Relaxed structures: amorphous SiO2/HfO2 with an oxide layer of 50% Ac and 50% Pm

Each slab has the added oxide between SiO2 below and HfO2 above. Learned potentials melted, quenched and relaxed it. DFT then relaxed only its middle, for up to 12 steps.

A slab (Ac4Hf24O108Pm4Si24), relaxed in r2SCAN:
164
Lattice="10.5 0 0 0 10.5 0 0 0 30" pbc="T T F"
O 8.869 8.301 5.439
O 10.175 5.834 5.56
O 0.759 0.532 5.697
O 0.396 3.266 5.742
O 6.502 7.397 5.686
O 6.655 10.052 5.689
O 6.299 2.237 5.826
O 8.28 4 5.841
O 0.887 8.255 6.001
Si 10.03 7.358 6.127
Si 7.415 8.677 6.083
Si 9.808 4.388 6.235
O 5.803 4.938 6.238
Si 6.811 3.659 6.432
Si 0.844 1.93 6.547
Si 6.358 0.833 6.67
Si 0.954 9.727 6.682
Si 6.037 6.415 6.881
O 2.39 1.992 7.11
O 4.859 0.7 7.386
O 2.43 9.941 7.35
O 4.779 7.23 7.523
O 7.738 0.859 7.569
O 10.222 1.77 7.747
O 9.678 7.114 7.69
O 7.6 8.695 7.726
O 10.159 9.803 7.704
Si 3.263 0.778 7.821
O 9.866 4.404 7.85
O 6.827 3.411 8.029
O 7.197 6.24 8.04
Si 9.21 0.554 8.216
Si 8.287 7.394 8.458
O 2.878 5.903 8.591
O 4.265 3.652 8.848
Si 3.914 7.117 8.866
O 1.512 3.7 9.207
Si 5.817 3.423 9.251
Si 10.414 4.048 9.348
O 3.411 8.534 9.347
O 3.251 0.663 9.433
Si 2.926 4.469 9.423
O 5.771 1.913 9.696
O 9.165 0.368 9.802
O 8.456 7.733 10.008
O 4.846 6.541 10.105
O 10.291 5.448 10.188
O 9.598 2.891 10.252
O 6.439 4.476 10.348
Si 3.767 9.832 10.269
O 5.448 9.973 10.407
Si 5.929 0.938 10.937
Si 9.051 1.503 10.936
O 3.027 4.647 11.065
Si 5.809 5.772 11.113
O 7.468 1.441 11.367
Si 8.157 7.692 11.582
O 3.101 9.711 11.678
Si 0.013 5.784 11.771
O 6.754 6.892 11.796
O 1.183 6.907 12.042
O 5.072 1.328 12.213
O 9.2 6.671 12.312
O 8.224 9.108 12.35
O 9.672 0.977 12.363
O 5.179 4.989 12.427
O 0.108 4.437 12.575
Si 3.528 4.818 12.611
O 3.353 6.346 13.265
Si 8.845 10.356 13.338
Ac 6.568 2.868 13.543
Si 1.922 7.16 13.489
O 3.12 3.719 13.683
Pm 3.826 10.413 13.652
O 7.642 0.526 14.146
O 2.166 8.614 14.103
O 9.898 9.599 14.294
O 1.08 6.222 14.546
Ac 0.43 3.309 14.631
O 8.381 3.557 14.837
O 5.117 1.568 14.871
Ac 9.281 7.318 14.963
O 5.162 8.966 14.964
O 2.487 1.273 15.074
Pm 4.979 6.661 15.213
O 5.33 4.216 15.429
Hf 3.829 2.896 15.765
O 7.234 6.367 15.765
O 10.205 1.337 15.911
Pm 1.119 10.043 15.885
O 9.835 5.238 16.3
Ac 6.186 0.058 16.358
Hf 7.972 4.612 16.484
O 3.283 6.775 16.549
O 2.081 3.962 16.59
O 0.446 7.899 16.649
Hf 1.457 6.172 16.659
O 4.442 1.874 17.397
O 8.114 2.79 17.631
Hf 9.581 1.39 17.741
O 8.196 10.29 17.905
O 0.668 10.497 18.21
O 3.999 4.372 18.479
O 7.575 5.079 18.461
O 4.641 9.953 18.477
O 1.118 5.698 18.604
O 0.472 2.539 18.781
Hf 2.039 3.863 18.799
Hf 4.499 1.345 19.267
O 8.704 7.877 19.626
O 6.216 2.072 19.743
Hf 7.82 3.243 19.658
O 5.764 7.138 19.75
O 8.951 1.454 19.82
O 2.704 2.028 19.784
O 3.132 7.242 19.836
Hf 8.174 9.947 19.861
Hf 1.042 0.799 19.987
Hf 4.388 5.536 19.976
Hf 4.459 8.728 20.01
Hf 7.691 6.252 20.055
Pm 0.824 7.403 20.123
O 9.145 4.704 20.493
O 2.622 9.87 20.483
O 2.631 4.674 20.605
O 6.23 4.661 20.58
O 6.242 9.725 20.556
O 10.065 9.76 20.591
O 0.905 0.743 22.171
O 4.409 0.739 22.171
O 7.913 0.743 22.175
O 0.909 5.994 22.183
O 4.411 5.989 22.18
O 7.916 5.991 22.179
O 0.912 3.467 22.379
O 4.408 3.463 22.369
O 7.913 3.466 22.374
O 0.913 8.714 22.371
O 4.414 8.712 22.365
O 7.917 8.714 22.369
Hf 2.661 4.581 22.667
Hf 6.161 4.58 22.66
Hf 9.663 4.583 22.668
Hf 2.663 9.829 22.651
Hf 6.165 9.83 22.654
Hf 9.664 9.833 22.657
Hf 0.91 1.991 23.761
Hf 4.409 1.991 23.756
Hf 7.911 1.994 23.761
Hf 0.913 7.247 23.766
Hf 4.414 7.245 23.761
Hf 7.915 7.246 23.762
O 2.659 0.698 24.122
O 6.16 0.699 24.127
O 9.661 0.701 24.132
O 6.166 5.95 24.132
O 2.663 5.952 24.137
O 9.662 5.953 24.141
O 2.663 3.14 24.194
O 6.157 3.14 24.184
O 9.66 3.142 24.193
O 2.666 8.395 24.184
O 6.164 8.392 24.183
O 9.664 8.397 24.189

A slab (Ac4Hf24O108Pm4Si24), relaxed in r2SCAN:
164
Lattice="10.5 0 0 0 10.5 0 0 0 29" pbc="T T F"
O 4.819 0.511 5.014
O 2.461 5.691 5.178
O 5.513 8.206 5.166
O 2.208 0.648 5.343
O 7.657 6.452 5.32
O 1.726 8.403 5.281
O 7.354 10.024 5.282
O 10.147 10.12 5.255
O 3.628 3.132 5.369
O 5.112 5.533 5.355
O 10.402 6.494 5.548
Si 5.764 9.775 5.61
Si 3.611 1.467 5.691
Si 3.704 4.766 5.781
Si 6.106 6.777 5.758
Si 1.471 6.856 5.816
Si 1.202 9.896 5.761
Si 8.765 9.824 6.099
Si 8.962 6.721 6.29
O 8.879 8.307 6.695
O 5.441 9.821 7.217
O 8.666 0.412 7.289
O 3.866 1.414 7.291
O 8.414 3.063 7.436
O 3.632 4.993 7.402
O 1.766 6.825 7.425
O 6.324 6.992 7.364
O 1.096 9.805 7.365
O 8.94 5.704 7.57
Si 5.03 0.634 8.108
Si 7.987 1.631 8.086
O 6.371 1.542 8.159
Si 3.048 6.274 8.246
Si 8.961 4.293 8.366
O 4.09 7.516 8.445
O 0.04 3.918 8.727
Si 5.681 7.209 8.823
Si 1.007 9.853 8.971
O 4.506 0.132 9.54
O 1.921 0.579 9.522
O 2.199 5.703 9.516
O 8.556 1.634 9.592
O 7.887 4.399 9.571
O 1.629 8.466 9.609
O 10.04 10.01 9.639
O 2.529 3.285 9.679
O 6.495 8.322 9.684
Si 1.275 4.344 9.752
O 5.732 5.892 9.755
O 5.299 3.422 10.09
Si 6.477 4.563 10.365
Si 3.223 0.462 10.481
Si 9.11 0.479 10.566
Si 3.797 3.283 10.697
Si 2.134 8.316 11.128
Si 7.256 8.592 11.096
O 7.697 10.19 11.093
O 0.627 4.461 11.209
O 8.746 7.89 11.196
O 3.644 1.774 11.316
O 2.854 9.738 11.504
O 3.187 7.166 11.553
O 3.656 4.455 11.816
O 9.69 1.042 11.923
O 6.844 4.59 11.92
O 0.831 8.235 12.124
O 6.406 8.236 12.413
Si 3.402 5.877 12.55
Si 9.737 7.958 12.483
Pm 0.114 4.602 13.271
O 9.61 6.586 13.299
Pm 8.004 0.626 13.439
O 2.101 5.753 13.503
O 4.664 6.166 13.554
O 9.386 9.106 13.595
O 4.341 9.976 13.619
O 5.869 1.726 13.864
O 3.069 1.819 13.924
Si 4.46 0.985 14.153
Ac 6.594 4.259 14.17
Hf 5.301 8.241 14.172
O 8.66 2.573 14.447
Ac 1.735 9.493 14.512
O 6.826 9.52 14.886
O 3.44 8.001 15.103
O 1.465 3.884 15.339
O 8.58 5.282 15.317
Pm 8.484 7.596 15.336
Pm 3.098 5.823 15.686
O 4.219 0.841 15.807
Hf 2.744 2.421 15.841
O 6.04 7.137 15.792
O 1.165 0.874 15.987
O 4.411 3.731 16.128
O 0.153 8.063 16.083
Ac 9.692 3.457 16.397
Ac 6.265 0.424 17.003
O 7.286 2.73 17.548
O 4.449 5.874 17.628
O 1.824 6.083 17.636
O 7.55 8.738 17.59
O 2.137 9.254 17.741
O 2.067 2.336 17.804
O 6.976 5.616 17.941
Hf 0.689 7.74 17.948
Hf 0.975 0.543 17.969
Hf 5.581 3.972 17.95
Hf 5.835 7.404 18.01
O 9.744 1.543 18.165
O 4.93 9.32 18.192
O 4.835 2.042 18.403
O 10.255 9.542 18.717
O 9.425 4.078 18.898
O 9.526 7.117 18.907
Hf 8.302 2.367 19.312
Hf 3.062 5.784 19.287
Hf 8.437 9.06 19.332
Hf 8.312 5.608 19.417
Hf 3.33 9.084 19.37
Hf 3.198 2.505 19.452
O 4.376 4.212 19.516
O 4.385 7.358 19.59
O 7.494 0.424 19.667
O 2.226 0.526 19.748
O 1.865 7.573 19.829
O 7.035 3.923 19.918
O 1.93 4.07 19.909
O 7.114 7.495 19.859
O 3.103 2.241 21.497
O 8.356 2.241 21.515
O 3.099 5.74 21.497
O 8.351 5.745 21.515
O 3.105 9.254 21.498
O 8.36 9.251 21.515
O 0.574 2.241 21.702
O 5.83 2.243 21.707
O 0.571 5.74 21.698
O 5.825 5.745 21.701
O 0.577 9.243 21.703
O 5.831 9.246 21.706
Hf 1.691 0.493 21.984
Hf 6.945 0.494 22.001
Hf 1.687 3.991 21.981
Hf 6.941 3.994 21.997
Hf 1.686 7.492 21.98
Hf 6.94 7.494 21.998
Hf 4.351 2.243 23.088
Hf 9.608 2.239 23.098
Hf 4.349 5.743 23.085
Hf 9.605 5.739 23.097
Hf 4.353 9.246 23.086
Hf 9.61 9.241 23.098
O 3.057 7.495 23.449
O 0.257 0.49 23.518
O 3.06 0.498 23.459
O 5.5 0.493 23.52
O 8.314 0.493 23.477
O 0.253 3.99 23.516
O 3.056 3.994 23.454
O 5.496 3.996 23.515
O 8.31 3.992 23.471
O 0.253 7.487 23.513
O 5.496 7.494 23.517
O 8.311 7.494 23.471

A slab (Ac4Hf24O108Pm4Si24), relaxed in r2SCAN:
164
Lattice="10.5 0 0 0 10.5 0 0 0 30" pbc="T T F"
O 3.032 5.545 5.413
O 1.016 7.548 5.447
O 3.666 2.724 5.49
O 10.329 9.98 5.638
O 8.821 7.913 5.714
O 6.169 8.656 5.838
O 4.324 0.111 5.874
O 1.853 0.997 6.021
O 9.912 2.078 6.134
O 6.963 6.157 6.078
Si 2.386 6.914 6.095
O 3.54 8.05 6.075
Si 10.304 8.427 6.116
Si 3.625 4.202 6.179
Si 3.38 1.358 6.341
Si 7.364 7.682 6.381
Si 4.714 9.126 6.419
Si 0.332 0.782 6.457
O 5.187 4.408 6.547
O 7.902 3.769 6.566
O 10.488 4.592 6.858
Si 6.7 4.818 6.924
Si 9.413 3.357 7.002
O 2.556 3.998 7.403
O 1.871 6.428 7.579
O 10.494 8.426 7.746
Si 1.29 4.928 7.815
O 3.558 1.579 7.948
O 7.48 7.823 7.981
O 4.841 9.188 8.02
O 0.295 0.471 8.06
O 6.757 5.049 8.535
O 9.469 2.91 8.562
Si 10.331 9.633 8.836
O 4.723 3.605 9.162
Si 4.232 2.06 9.298
O 0.91 4.57 9.324
O 5.431 0.97 9.441
Si 7.622 8.538 9.388
O 8.805 9.611 9.382
Si 5.006 9.883 9.487
Si 5.982 4.392 9.823
Si 10.12 3.712 9.856
O 6.362 9.19 10.062
O 0.734 9.298 10.127
O 9.169 4.979 10.384
O 3.184 1.895 10.504
O 7.771 7.267 10.483
O 3.894 9.598 10.562
O 5.622 5.707 10.736
O 6.699 3.372 10.865
O 10.41 2.725 11.03
Si 8.958 6.287 11.242
O 10.172 7.262 11.501
Si 0.444 8.736 11.623
Si 6.501 6.686 11.654
Si 3.372 2.069 12.098
O 1.87 8.277 12.304
O 5.007 1.937 12.423
Si 6.478 2.777 12.407
O 2.73 3.518 12.382
O 7.836 6.021 12.427
O 5.728 7.685 12.547
O 10.198 9.767 12.556
Pm 4.254 9.465 12.74
O 7.656 1.797 12.859
Ac 10.046 1.616 13.026
O 2.796 0.923 13.087
O 1.931 5.843 13.315
O 6.234 3.932 13.492
Si 2.213 4.278 13.729
Si 1.899 7.392 13.691
O 0.903 3.493 14.298
O 3.115 8.184 14.434
O 0.538 7.67 14.583
O 3.479 4.306 14.709
O 5.707 9.899 14.728
Pm 6.768 5.421 15.034
Ac 4.535 2.002 15.383
O 8.999 5.941 15.515
O 9.879 0.886 15.612
O 5.091 6.721 15.677
Si 10.351 6.744 15.83
Hf 4.678 8.674 16.049
Ac 1.279 9.863 16.015
Pm 7.738 10.365 16.033
O 3.508 10.396 16.181
O 1.032 5.745 16.278
O 5.758 3.978 16.465
Pm 3.455 5.396 16.684
O 2.727 2.995 16.8
Ac 0.241 3.356 16.751
O 6.821 1.613 16.853
O 10.052 8.033 16.863
O 6.471 8.668 17.054
O 3.105 7.811 17.242
Hf 6.271 3.002 18.187
O 4.564 1.695 18.474
O 1.18 1.781 18.542
O 7.963 4.117 18.512
O 4.526 4.294 18.65
O 1.587 4.518 18.57
O 1.166 9.66 18.585
O 8.306 9.852 18.588
Hf 2.879 2.85 18.855
Hf 9.915 8.474 18.895
Hf 6.631 8.428 19.018
O 4.681 9.291 18.951
Hf 2.745 8.335 19.132
O 8.444 7.2 19.363
O 0.862 7.232 19.453
O 6.049 6.617 19.56
O 6.594 1.578 19.924
Hf 4.721 0.462 20.139
Hf 8.076 5.306 20.074
O 3.185 6.669 20.114
Hf 1.093 0.585 20.196
Hf 1.311 5.465 20.245
Hf 8.255 0.538 20.336
Hf 4.701 5.366 20.312
O 2.947 1.512 20.438
O 9.852 1.609 20.402
O 9.929 4.727 20.636
O 9.951 9.529 20.688
O 2.849 9.57 20.74
O 6.542 9.579 20.718
O 2.928 4.187 20.761
O 6.434 4.296 20.767
O 1.187 0.248 22.384
O 8.197 0.244 22.388
O 4.694 0.25 22.379
O 1.183 5.496 22.385
O 4.692 5.495 22.381
O 8.189 5.494 22.384
O 1.187 2.971 22.573
O 4.69 2.974 22.574
O 8.188 2.967 22.574
O 1.191 8.223 22.576
O 4.695 8.225 22.564
O 8.197 8.22 22.576
Hf 2.938 4.091 22.866
Hf 6.441 4.092 22.868
Hf 9.937 4.09 22.866
Hf 2.944 9.343 22.862
Hf 6.448 9.343 22.863
Hf 9.944 9.343 22.874
Hf 1.19 1.507 23.965
Hf 4.691 1.508 23.963
Hf 8.19 1.506 23.969
Hf 1.188 6.757 23.965
Hf 4.691 6.76 23.958
Hf 8.19 6.755 23.966
O 2.946 0.219 24.33
O 6.442 0.219 24.332
O 9.945 0.218 24.345
O 2.939 5.471 24.331
O 6.441 5.469 24.337
O 9.938 5.466 24.337
O 2.939 2.659 24.393
O 6.439 2.66 24.398
O 9.938 2.658 24.394
O 2.945 7.91 24.387
O 6.439 7.911 24.388
O 9.941 7.908 24.401

A slab (Ac4Hf24O108Pm4Si24), relaxed in r2SCAN:
164
Lattice="10.5 0 0 0 10.5 0 0 0 30" pbc="T T F"
O 9.397 2.346 5.469
O 0.727 4.237 5.503
O 8.346 4.826 5.476
O 1.41 1.772 5.939
Si 9.644 3.925 5.871
O 10.32 10.194 5.96
O 3.377 3.662 6.146
O 6.551 6.678 6.083
Si 10.37 1.303 6.255
Si 1.814 3.294 6.349
O 2.364 9.515 6.464
Si 7.235 5.285 6.593
O 6.019 4.172 6.738
O 4.699 8.564 6.688
Si 0.819 9.331 6.915
O 4.219 6.012 7.008
Si 4.443 4.417 7.13
Si 5.361 7.169 7.075
O 0.429 7.787 7.243
O 9.6 4.135 7.458
Si 3.451 9.07 7.592
O 9.992 1.498 7.837
O 1.483 3.366 7.947
O 7.773 5.666 8.102
O 2.749 7.837 8.43
O 0.869 9.965 8.415
Si 0.24 4.218 8.576
Si 1.226 7.245 8.592
O 5.928 7.349 8.603
O 4.053 10.207 8.595
O 4.112 3.984 8.655
O 0.948 5.666 8.688
O 5.575 1.884 8.997
O 6.609 10.067 8.996
Si 10.428 0.563 9.09
Si 7.373 6.855 9.139
O 8.329 8.169 9.184
Si 5.265 0.337 9.365
O 9.02 0.174 9.731
Si 5.112 3.24 9.743
Si 7.87 9.571 9.844
O 0.475 7.792 9.918
O 0.949 1.362 10.068
O 10.354 3.691 10.078
O 6.337 4.147 10.295
O 7.354 6.418 10.693
O 4.759 0.144 10.896
Si 0.665 2.621 11.014
O 4.535 2.69 11.169
O 7.389 9.45 11.39
Si 6.784 5.129 11.525
Si 0.503 8.229 11.468
O 10.474 9.803 11.603
O 1.949 3.378 11.668
Si 4.706 1.29 12.014
O 1.985 8.111 12.028
O 10.332 1.971 12.293
O 5.476 5.758 12.344
O 9.994 7.4 12.484
O 7.933 4.771 12.601
Si 10.159 0.34 12.803
Si 7.165 10.201 12.822
O 6.049 0.924 12.875
O 3.374 1.457 12.944
Si 2.803 3.023 13.043
O 8.579 0.393 13.191
O 4.062 3.936 13.493
Pm 8.047 7.001 13.641
Si 4.757 5.397 13.796
O 6.764 9.027 13.855
O 0.561 10.47 14.064
O 1.69 3.008 14.199
Ac 1.586 7.696 14.246
Pm 9.941 3.761 14.277
O 3.58 6.207 14.571
O 6.092 5.542 14.763
O 0.75 5.4 15.316
O 9.334 7.841 15.333
Pm 1.989 1.102 15.489
O 8.623 5.266 15.541
O 4.307 1.296 15.581
O 2.869 9.324 15.614
O 10 2.201 15.902
O 7.455 2.816 15.937
Ac 5.48 9.728 16.001
O 8.198 0.196 16.18
Hf 6.828 4.638 16.397
Si 8.547 1.754 16.528
O 4.961 4.03 16.795
Pm 2.803 5.082 16.766
Hf 10.015 6.179 16.752
O 0.84 7.716 16.757
Hf 9.212 9.071 16.867
O 7.056 8.159 17
O 2.441 2.776 17.118
Hf 4.451 2.152 17.322
Hf 2.276 8.897 17.489
O 3.446 7.244 17.644
O 3.399 0.121 17.824
O 0.392 10.072 17.763
O 6.03 0.945 17.918
O 8.618 1.905 18.144
O 0.653 5.185 18.103
O 7.396 5.501 18.2
O 9.255 7.555 18.219
Hf 7.076 7.719 18.909
O 3.845 5.161 19.043
Ac 0.61 2.06 19.101
O 8.004 9.513 19.147
O 5.25 8.648 19.244
O 3.861 2.091 19.311
Hf 7.411 0.88 19.512
O 2.595 8.811 19.566
Hf 3.875 7.094 19.658
Hf 3.902 0.025 19.794
O 9.388 3.868 19.986
O 6.066 3.531 20.064
Hf 7.573 4.748 20.138
Hf 0.469 5.199 20.107
Ac 10.457 9.054 20.192
O 1.881 3.775 20.321
Hf 3.984 3.695 20.352
O 5.973 6.37 20.392
O 9.277 0.817 20.512
O 2.117 0.661 20.559
O 5.707 0.674 20.591
O 9.206 6.37 20.573
O 2.048 6.471 20.568
O 0.457 2.474 22.172
O 3.963 2.47 22.17
O 7.464 2.472 22.171
O 0.456 7.725 22.184
O 3.963 7.721 22.182
O 7.464 7.724 22.183
O 0.466 5.198 22.378
O 3.966 5.196 22.373
O 7.467 5.197 22.375
O 0.464 10.445 22.37
O 3.965 10.443 22.367
O 7.466 10.444 22.37
Hf 2.215 1.059 22.653
Hf 5.717 1.058 22.653
Hf 9.214 1.062 22.656
Hf 2.215 6.311 22.667
Hf 5.717 6.31 22.667
Hf 9.215 6.314 22.67
Hf 0.465 3.722 23.759
Hf 3.966 3.721 23.756
Hf 7.466 3.721 23.758
Hf 0.464 8.978 23.766
Hf 3.965 8.977 23.762
Hf 7.465 8.976 23.765
O 2.214 2.428 24.124
O 5.715 2.427 24.125
O 9.213 2.429 24.131
O 2.212 7.682 24.137
O 5.714 7.681 24.139
O 9.212 7.682 24.145
O 2.219 4.869 24.19
O 5.715 4.868 24.189
O 9.217 4.87 24.191
O 2.216 10.124 24.184
O 5.714 10.123 24.185
O 9.215 10.125 24.187

A slab (Ac4Hf24O108Pm4Si24), relaxed in r2SCAN:
164
Lattice="10.5 0 0 0 10.5 0 0 0 30" pbc="T T F"
O 9.19 0.723 5.38
O 6.332 1.3 5.36
O 3.861 0.31 5.523
O 1.359 10.039 5.606
O 3.289 8.157 5.787
O 3.444 5.372 5.939
Si 7.74 1.018 6.134
Si 4.929 1.329 6.213
Si 2.856 9.693 6.169
Si 10.483 0.13 6.252
O 4.402 2.863 6.294
Si 3.821 6.833 6.566
O 5.456 6.79 6.583
O 1.947 3.514 6.939
Si 3.469 4.04 6.889
O 7.414 4.981 6.853
O 8.003 7.577 6.949
O 7.447 10.14 6.916
O 0.426 1.409 7.122
O 7.867 2.301 7.121
O 9.841 3.925 7.087
O 9.927 9.384 7.125
Si 6.879 6.454 7.278
Si 0.567 2.962 7.513
Si 8.284 3.799 7.548
Si 8.409 9.022 7.554
O 5.157 0.792 7.747
O 3.045 9.826 7.799
O 3.082 6.84 8.044
O 3.98 4.497 8.394
O 5.314 8.679 8.567
Si 4.472 10.071 8.573
O 6.716 6.516 8.897
O 0.556 2.949 9.131
O 8.104 3.951 9.14
O 8.279 9.181 9.146
Si 3.219 5.713 9.195
Si 5.575 7.426 9.635
O 1.791 5.241 9.807
O 4.312 6.493 10.144
O 4.339 10.446 10.109
Si 0.901 3.916 10.405
Si 9.14 9.527 10.509
O 0.287 9.617 10.534
Si 8.271 4.263 10.711
O 9.885 4.235 10.989
O 6.239 7.906 11.05
O 7.854 5.776 11.103
O 8.582 0.41 11.164
O 7.158 3.329 11.465
O 8.8 8.255 11.475
Si 4.073 0.407 11.618
O 1.838 3.353 11.551
O 2.433 0.461 11.727
Si 7.58 7.224 11.662
O 4.73 1.912 11.804
Si 1.109 10.023 11.916
Si 6.138 2.531 12.473
O 0.069 0.437 12.794
Si 8.754 0.905 12.753
O 4.597 9.97 12.781
O 7.021 1.236 12.942
O 1.316 8.797 12.99
O 9.215 2.406 13.213
O 7.313 7.14 13.305
Ac 2.63 2.952 13.722
O 5.526 3.405 13.68
O 8.545 4.927 13.72
O 8.575 10.104 13.79
Pm 6.372 9.482 13.945
O 9.786 7.342 14.037
O 0.526 4.251 14.066
Si 9.522 3.659 14.186
Si 8.513 6.455 14.275
Hf 10.408 9.431 14.43
Pm 1.44 6.43 14.682
O 3.179 5.14 15.114
Ac 5.71 5.198 15.408
O 0.131 0.613 15.544
O 5.929 7.889 15.573
O 9.091 3.274 15.711
O 8.199 6.329 15.843
O 0.997 8.353 15.812
O 6.79 0.124 15.984
O 2.82 0.392 15.978
O 1.699 2.618 16.137
Si 1.433 1.038 16.488
O 0.39 5.801 16.477
O 8.878 9.043 16.621
Pm 4.793 1.15 16.746
O 4.757 3.585 16.869
Hf 6.803 8.79 17.038
Pm 8.852 1.08 17.223
Hf 9.011 4.768 17.22
Hf 10.2 7.676 17.258
O 7.09 4.459 17.398
Ac 2.427 4.357 17.525
O 5.119 9.643 17.748
O 0.74 0.801 17.952
O 9.987 3.434 18.382
O 6.861 1.871 18.475
O 9.141 6.355 18.547
O 3.953 2.001 18.63
Hf 5.715 3.586 18.796
O 3.581 7.191 18.849
O 6.649 7.795 18.788
O 0.495 8.158 18.924
O 8.594 0.032 19.247
O 4.02 4.539 19.428
Hf 4.672 8.785 19.46
O 6.696 4.847 19.946
O 1.449 5.077 19.902
O 3.036 9.997 19.93
Ac 0.507 10.264 20.201
Hf 7.241 1.047 20.321
Hf 10.479 3.503 20.329
Hf 7.331 6.58 20.296
Hf 3.79 1.271 20.421
Hf 3.418 6.104 20.44
Hf 0.107 6.629 20.354
O 5.605 10.359 20.438
O 9.372 5.027 20.722
O 1.863 2.206 20.824
O 5.549 2.405 20.826
O 9.018 2.197 20.901
O 5.33 7.322 20.909
O 1.896 7.468 21.013
O 8.984 7.726 20.961
O 0.216 1.035 22.559
O 3.712 1.036 22.561
O 7.215 1.035 22.56
O 0.216 6.286 22.564
O 3.713 6.285 22.564
O 7.212 6.287 22.564
O 0.213 3.557 22.752
O 3.714 3.558 22.757
O 7.214 3.558 22.755
O 0.214 8.807 22.755
O 3.717 8.81 22.753
O 7.213 8.807 22.758
Hf 1.963 2.44 23.045
Hf 5.463 2.44 23.045
Hf 8.964 2.439 23.044
Hf 1.965 7.69 23.048
Hf 8.964 7.689 23.049
Hf 5.463 7.689 23.05
Hf 0.214 5.023 24.143
Hf 3.713 5.024 24.146
Hf 7.214 5.024 24.144
Hf 0.215 10.274 24.141
Hf 3.715 10.274 24.142
Hf 7.215 10.273 24.143
O 1.963 1.063 24.517
O 5.465 1.058 24.512
O 8.964 1.059 24.513
O 1.964 6.314 24.52
O 5.461 6.309 24.52
O 8.964 6.31 24.518
O 1.961 3.872 24.571
O 5.465 3.868 24.574
O 8.964 3.87 24.572
O 1.965 9.124 24.57
O 5.463 9.118 24.579
O 8.965 9.12 24.575

A slab (Ac4Hf24O108Pm4Si24), relaxed in r2SCAN:
164
Lattice="10.5 0 0 0 10.5 0 0 0 30" pbc="T T F"
O 3.067 4.83 5.437
O 4.667 7.1 5.505
O 5.625 4.54 5.557
O 2.52 8.545 5.632
O 5.421 1.825 5.817
O 1.335 2.779 5.846
O 4.965 9.688 5.949
O 0.708 10.421 5.889
Si 4.436 5.567 5.951
O 0.04 7.7 5.966
O 9.241 5.176 6.077
Si 4.02 8.399 6.241
O 3.071 0.876 6.338
O 7.597 3.036 6.316
Si 1.106 8.886 6.349
Si 5.995 3.208 6.421
Si 1.522 1.25 6.452
Si 2.011 4.146 6.479
Si 4.64 0.647 6.583
Si 10.241 6.297 6.745
O 1.077 5.396 6.933
Si 8.636 4.002 7.046
O 4.352 5.691 7.572
O 9.753 3.099 7.788
O 2.792 3.655 7.832
O 5.402 3.393 7.946
O 3.855 8.33 7.871
O 1.115 1.322 7.997
O 1.316 8.785 7.976
O 5.012 0.699 8.167
O 7.817 4.798 8.203
O 9.558 6.74 8.164
Si 4.153 4.334 8.431
Si 10.461 2.067 8.805
Si 2.661 8.774 8.893
Si 8.626 5.834 9.132
O 2.844 10.308 9.34
Si 4.365 0.271 9.56
O 9.884 0.921 9.824
O 0.775 3.067 9.835
O 4.256 4.483 9.994
O 9.587 5.017 10.126
O 2.66 7.789 10.138
O 7.684 6.692 10.19
O 5.137 9.532 10.349
O 4.453 1.265 10.852
Si 10.42 0.459 11.317
Si 1.111 3.107 11.394
O 0.848 6.524 11.381
Si 3.825 4.486 11.54
Si 10.146 5.5 11.553
Si 2.32 7.152 11.57
O 0.81 9.664 11.627
O 2.628 3.436 11.738
Si 5.154 10.482 11.697
Si 7.653 6.954 11.828
O 6.674 0.537 11.93
O 3.365 5.982 11.873
O 0.758 1.676 12.031
O 7.668 8.549 12.121
O 9.134 0.343 12.232
O 0.178 4.143 12.26
O 8.983 6.19 12.424
O 5.017 4.118 12.553
O 6.448 6.277 12.65
Si 7.807 10.079 12.652
O 2.357 8.102 12.879
O 4.586 10.084 13.099
Si 1.092 9.173 13.248
Si 5.66 5.227 13.645
O 10.337 8.376 13.799
Pm 5.833 1.723 14.172
O 1.733 10.289 14.214
O 7.573 10.394 14.186
O 6.521 4.126 14.518
O 4.573 5.985 14.534
Ac 0.863 2.149 14.857
O 3.843 2.358 14.926
Pm 3.933 8.628 15.039
O 1.573 4.449 15.191
Ac 0.107 6.372 15.276
O 5.305 0.05 15.615
O 1.873 7.925 15.896
O 9.042 3.001 15.973
O 8.353 5.903 15.955
Pm 3.598 4.41 16.141
O 10.174 0.288 16.272
Ac 7.724 9.524 16.338
Hf 7.485 4.283 16.39
O 5.78 8.014 16.373
Hf 4.012 1.178 16.645
O 5.804 2.396 16.834
O 2.22 2.176 16.95
Hf 1.055 9.435 16.989
O 9.775 8.195 17.069
O 3.106 9.886 17.055
O 5.809 5.15 17.251
Pm 9.538 1.947 17.935
Hf 5.943 6.977 18.01
O 7.612 0.678 18.357
O 3.445 4.01 18.386
O 0.54 5.835 18.396
O 0.866 0.612 18.511
O 7.822 3.549 18.548
O 4.232 1.269 18.692
O 7.86 6.441 18.682
O 4.154 6.873 18.8
Hf 9.764 7.234 18.827
Hf 6.112 2.161 18.867
O 1.147 8.611 18.977
Hf 2.306 2.258 19.091
O 6.33 8.829 19.129
O 0.46 3.159 19.173
Ac 3.901 9.272 19.702
Hf 4.051 5.048 20.011
O 5.765 3.697 20.075
Hf 0.877 4.848 20.128
Hf 7.491 4.968 20.075
O 9.252 8.796 20.058
Hf 7.61 10.057 20.107
Hf 0.442 10.115 20.168
O 6.087 0.847 20.539
O 9.334 0.841 20.518
O 2.27 0.661 20.573
O 2.527 3.598 20.589
O 9.46 5.778 20.56
O 5.927 6.135 20.556
O 2.388 6.165 20.63
O 0.646 4.858 22.23
O 4.143 4.857 22.231
O 7.643 4.858 22.229
O 0.644 10.109 22.228
O 4.143 10.107 22.229
O 7.644 10.108 22.227
O 0.646 2.135 22.423
O 4.145 2.135 22.424
O 7.644 2.134 22.422
O 0.645 7.385 22.423
O 4.145 7.383 22.426
O 7.646 7.384 22.422
Hf 2.394 1.022 22.713
Hf 5.894 1.021 22.712
Hf 9.395 1.022 22.711
Hf 2.394 6.271 22.715
Hf 5.894 6.27 22.714
Hf 9.395 6.271 22.714
Hf 0.645 3.607 23.812
Hf 4.145 3.606 23.814
Hf 7.645 3.606 23.813
Hf 0.645 8.858 23.813
Hf 4.146 8.857 23.814
Hf 7.645 8.857 23.81
O 2.396 2.459 24.237
O 5.895 2.461 24.237
O 9.394 2.459 24.236
O 2.392 4.902 24.189
O 5.894 4.902 24.189
O 9.394 4.9 24.186
O 2.395 7.71 24.239
O 5.896 7.712 24.236
O 9.395 7.71 24.238
O 2.392 10.152 24.187
O 5.895 10.152 24.186
O 9.393 10.151 24.184
